Relaxed point defects in TaFeAl (Imma)

Each is one defect in a periodic cell, named by the atoms that it adds and removes. Nearby atoms may have rearranged, and its site needn't be the most stable one. Unless it was free, the lattice is the bulk crystal's, which may come from another functional.

One Ta vacancy (Al32Fe32Ta31, net moment 0.1 μB), relaxed in r2SCAN:
95
Lattice="0 9.7753 -6.9897 10.0411 0 6.9897 20.0823 -19.5506 13.9793" pbc="T T T"
Fe 2.519 4.892 -3.487
Ta 5.051 6.111 -2.63
Al 3.785 3.666 -1.746
Al 6.323 3.665 -1.742
Ta 2.516 1.233 -0.862
Ta 7.528 6.118 -0.866
Fe 5.029 0.012 0.004
Fe 5.031 2.448 0.002
Fe 5.031 4.887 0.003
Ta 7.531 3.669 0.851
Al 6.278 1.234 1.745
Al 8.795 1.243 1.719
Al 8.797 6.093 1.725
Al 11.302 1.224 1.753
Al 11.305 6.113 1.753
Ta 5.043 -1.212 2.632
Ta 10.055 -1.213 2.635
Ta 10.069 3.667 2.622
Fe 7.549 -4.888 3.499
Fe 7.535 -2.436 3.496
Fe 12.545 -2.44 3.509
Fe 7.532 0.01 3.488
Fe 12.551 0.002 3.495
Fe 12.555 2.451 3.496
Fe 12.459 -4.876 3.567
Ta 10.056 -3.646 4.342
Ta 15.072 -3.666 4.368
Ta 10.053 1.235 4.351
Ta 15.095 1.227 4.365
Al 8.903 -6.079 5.228
Al 16.275 -6.108 5.231
Al 8.789 -1.21 5.243
Al 11.301 -1.203 5.246
Al 13.814 -1.211 5.243
Al 16.322 -1.213 5.236
Al 13.682 -6.111 5.278
Ta 12.532 -8.58 6.136
Ta 17.541 -8.545 6.119
Ta 17.551 -3.672 6.131
Ta 12.546 -3.643 6.144
Ta 17.59 1.231 6.108
Fe 10.169 -7.303 6.925
Fe 10.151 -4.87 6.916
Fe 15.065 -9.775 6.995
Fe 15.054 -7.331 6.991
Fe 20.086 -7.32 6.997
Fe 15.055 -4.881 6.987
Fe 20.083 -4.89 6.996
Fe 10.054 -2.425 6.995
Fe 15.068 -2.435 6.993
Fe 20.085 -2.439 6.993
Ta 17.559 -1.213 7.848
Ta 12.556 -6.108 7.883
Ta 17.561 -6.11 7.854
Ta 12.545 -1.213 7.855
Al 18.811 -8.555 8.693
Al 21.351 -8.549 8.706
Al 13.818 -3.657 8.749
Al 16.322 -3.663 8.74
Al 18.828 -3.656 8.732
Al 21.339 -3.656 8.734
Al 13.819 -8.554 8.75
Al 16.323 -8.55 8.755
Ta 15.077 -11 9.626
Ta 20.099 -11.015 9.606
Ta 15.079 -6.105 9.622
Ta 20.092 -6.093 9.592
Fe 17.571 -14.662 10.484
Fe 17.575 -12.216 10.478
Fe 22.594 -12.209 10.483
Fe 17.63 -9.772 10.486
Fe 22.532 -9.77 10.497
Fe 17.637 -7.334 10.492
Fe 22.434 -7.315 10.569
Ta 20.096 -13.433 11.34
Al 20.086 -8.579 11.397
Ta 25.099 -8.544 11.361
Al 18.819 -15.881 12.23
Al 21.342 -15.88 12.235
Al 18.823 -11.032 12.247
Al 21.35 -11.04 12.248
Al 23.85 -10.996 12.227
Al 26.359 -10.99 12.23
Ta 22.594 -13.451 13.127
Fe 20.09 -19.544 13.985
Fe 25.109 -12.222 13.983
Fe 20.105 -9.774 13.968
Ta 22.586 -10.994 14.841
Ta 27.601 -10.995 14.839
Ta 22.573 -15.881 14.856
Al 26.362 -13.445 15.729
Al 23.844 -18.309 15.767
Al 23.848 -13.452 15.752
Ta 25.111 -15.882 16.619
Fe 27.611 -17.099 17.471

One Fe vacancy (Al32Fe31Ta32, net moment 1.7 μB), relaxed in r2SCAN:
95
Lattice="0 9.7753 -6.9897 10.0411 0 6.9897 20.0823 -19.5506 13.9793" pbc="T T T"
Fe 2.52 4.888 -3.495
Fe 2.521 7.323 -3.485
Ta 5.042 6.109 -2.629
Al 1.263 3.674 -1.756
Al 6.284 3.664 -1.754
Al 3.775 3.672 -1.75
Ta 2.562 1.247 -0.89
Ta 7.531 1.221 -0.869
Ta 7.527 6.123 -0.857
Fe 5.044 0 0
Fe 5.031 2.444 -0.002
Fe 5.023 4.889 -0.001
Fe 10.053 7.376 0.06
Ta 7.513 3.665 0.859
Al 3.766 1.218 1.746
Al 8.786 1.226 1.747
Al 11.296 1.226 1.748
Al 6.277 1.219 1.751
Al 11.304 6.101 1.756
Ta 5.044 -1.222 2.636
Ta 10.052 3.664 2.628
Ta 10.057 -1.206 2.674
Fe 7.541 -4.888 3.495
Fe 12.541 -4.888 3.495
Fe 7.55 -2.435 3.513
Fe 12.525 -2.435 3.516
Fe 7.543 0.005 3.506
Fe 12.538 0.006 3.506
Fe 12.563 2.452 3.485
Ta 10.057 1.276 4.325
Ta 15.067 -3.664 4.363
Ta 10.052 -3.643 4.373
Ta 15.086 1.222 4.354
Al 8.789 -6.11 5.236
Al 11.292 -6.107 5.233
Al 13.796 -6.111 5.236
Al 16.308 -6.1 5.239
Al 13.808 -1.218 5.244
Al 16.318 -1.219 5.238
Al 8.79 -1.147 5.329
Al 11.295 -1.148 5.326
Ta 12.524 -8.553 6.124
Ta 17.497 -8.527 6.098
Ta 12.527 -3.654 6.133
Ta 17.555 -3.665 6.13
Fe 10.042 -9.775 6.99
Fe 15.045 -9.775 6.99
Fe 10.046 -7.339 6.979
Fe 15.056 -7.331 6.987
Fe 10.044 -4.891 6.99
Fe 15.065 -4.889 6.991
Fe 15.072 -2.444 6.992
Fe 20.087 -2.437 7
Ta 12.538 -6.11 7.848
Ta 17.568 -6.123 7.847
Ta 12.603 -1.247 7.879
Ta 17.572 -1.221 7.859
Al 18.831 -8.628 8.65
Al 13.805 -8.556 8.74
Al 16.319 -8.555 8.732
Al 21.336 -8.628 8.653
Al 13.816 -3.672 8.739
Al 16.326 -3.664 8.744
Al 18.83 -3.665 8.744
Al 21.333 -3.668 8.746
Ta 15.066 -10.998 9.623
Ta 15.083 -6.109 9.619
Ta 20.094 -6.132 9.606
Ta 20.099 -11.052 9.655
Fe 17.56 -14.663 10.484
Fe 17.554 -12.231 10.497
Fe 17.584 -9.78 10.473
Fe 22.579 -9.782 10.473
Fe 17.591 -7.34 10.466
Fe 22.566 -7.34 10.463
Ta 20.098 -8.569 11.305
Ta 25.107 -8.553 11.346
Ta 20.093 -13.439 11.352
Al 18.819 -15.88 12.225
Al 18.827 -11.002 12.232
Al 21.337 -11.001 12.232
Al 23.846 -10.995 12.229
Al 26.36 -10.995 12.237
Ta 22.579 -13.441 13.121
Fe 20.094 -17.151 13.919
Fe 20.085 -14.659 13.979
Fe 25.097 -12.219 13.982
Ta 22.568 -15.896 14.836
Ta 22.565 -10.998 14.845
Ta 27.538 -11.024 14.871
Al 26.349 -13.45 15.73
Al 23.837 -13.439 15.733
Al 28.86 -13.446 15.733
Ta 25.108 -15.886 16.606
Fe 27.595 -17.095 17.462

One Al vacancy (Al31Fe32Ta32, net moment 0.2 μB), relaxed in r2SCAN:
95
Lattice="0 9.7753 -6.9897 10.0411 0 6.9897 20.0823 -19.5506 13.9793" pbc="T T T"
Fe 2.487 4.89 -3.493
Ta 5.026 6.107 -2.629
Al 3.724 3.666 -1.738
Al 6.261 3.666 -1.748
Al 6.275 8.545 -1.745
Ta 2.481 1.227 -0.872
Ta 7.514 1.232 -0.852
Ta 7.514 6.099 -0.852
Fe 5.022 0.008 0.007
Fe 5.024 2.447 0.007
Ta 7.516 3.666 0.865
Al 8.789 1.22 1.746
Al 11.301 1.213 1.737
Al 8.789 6.112 1.746
Al 11.301 6.118 1.737
Al 6.282 1.241 1.779
Ta 5.037 -1.215 2.636
Ta 10.06 -1.228 2.629
Ta 10.069 3.666 2.584
Fe 7.525 -4.887 3.499
Fe 12.55 -2.452 3.488
Fe 7.526 -2.448 3.499
Fe 7.542 -0.009 3.505
Fe 12.548 -0.004 3.491
Fe 12.528 2.441 3.497
Ta 10.058 -3.676 4.346
Ta 10.056 1.192 4.338
Ta 15.091 -3.671 4.367
Ta 15.068 1.225 4.361
Al 8.786 -6.11 5.242
Al 11.311 -6.11 5.243
Al 13.847 -6.11 5.233
Al 8.786 -1.246 5.242
Al 11.297 -1.23 5.24
Al 13.807 -1.222 5.242
Al 16.316 -1.213 5.245
Al 16.43 -6.11 5.273
Ta 12.546 -8.551 6.124
Ta 17.557 -8.583 6.147
Ta 12.546 -3.669 6.124
Ta 17.557 -3.636 6.147
Fe 15.065 -9.78 6.993
Fe 10.047 -7.332 6.986
Fe 15.085 -7.334 6.988
Fe 10.047 -4.887 6.986
Fe 15.085 -4.885 6.988
Fe 10.046 -2.448 6.985
Fe 15.065 -2.44 6.993
Fe 10.03 -0.009 6.98
Ta 12.544 -6.11 7.848
Ta 12.535 -1.215 7.849
Ta 17.544 -6.11 7.901
Ta 17.553 -1.216 7.856
Al 16.312 -8.562 8.748
Al 18.824 -8.555 8.738
Al 13.807 -8.55 8.737
Al 21.331 -8.535 8.705
Al 13.807 -3.669 8.737
Al 16.312 -3.657 8.748
Al 18.824 -3.664 8.738
Al 21.331 -3.684 8.705
Ta 15.078 -11.004 9.625
Ta 20.101 -10.991 9.619
Ta 15.069 -6.11 9.626
Ta 20.097 -6.11 9.62
Fe 17.583 -12.21 10.495
Fe 22.589 -12.215 10.481
Fe 17.567 -9.771 10.489
Fe 22.591 -9.767 10.478
Fe 17.566 -7.332 10.488
Fe 22.589 -7.328 10.477
Fe 22.589 -4.891 10.477
Fe 17.683 -14.657 10.572
Ta 20.097 -13.412 11.328
Ta 20.099 -8.543 11.336
Ta 25.132 -8.548 11.357
Al 21.224 -15.885 12.201
Al 18.827 -10.973 12.232
Al 21.339 -10.989 12.23
Al 23.848 -10.997 12.232
Ta 22.564 -13.446 13.107
Fe 19.971 -17.112 13.892
Fe 19.971 -14.657 13.892
Fe 25.106 -14.666 13.986
Fe 20.071 -12.21 13.969
Fe 25.105 -12.227 13.986
Fe 20.087 -9.771 13.975
Ta 22.571 -15.885 14.83
Ta 22.576 -11.004 14.838
Ta 27.594 -11.004 14.845
Al 23.848 -18.319 15.727
Al 23.848 -13.451 15.727
Al 26.365 -13.46 15.758
Ta 25.125 -15.885 16.623
Fe 27.724 -17.112 17.562
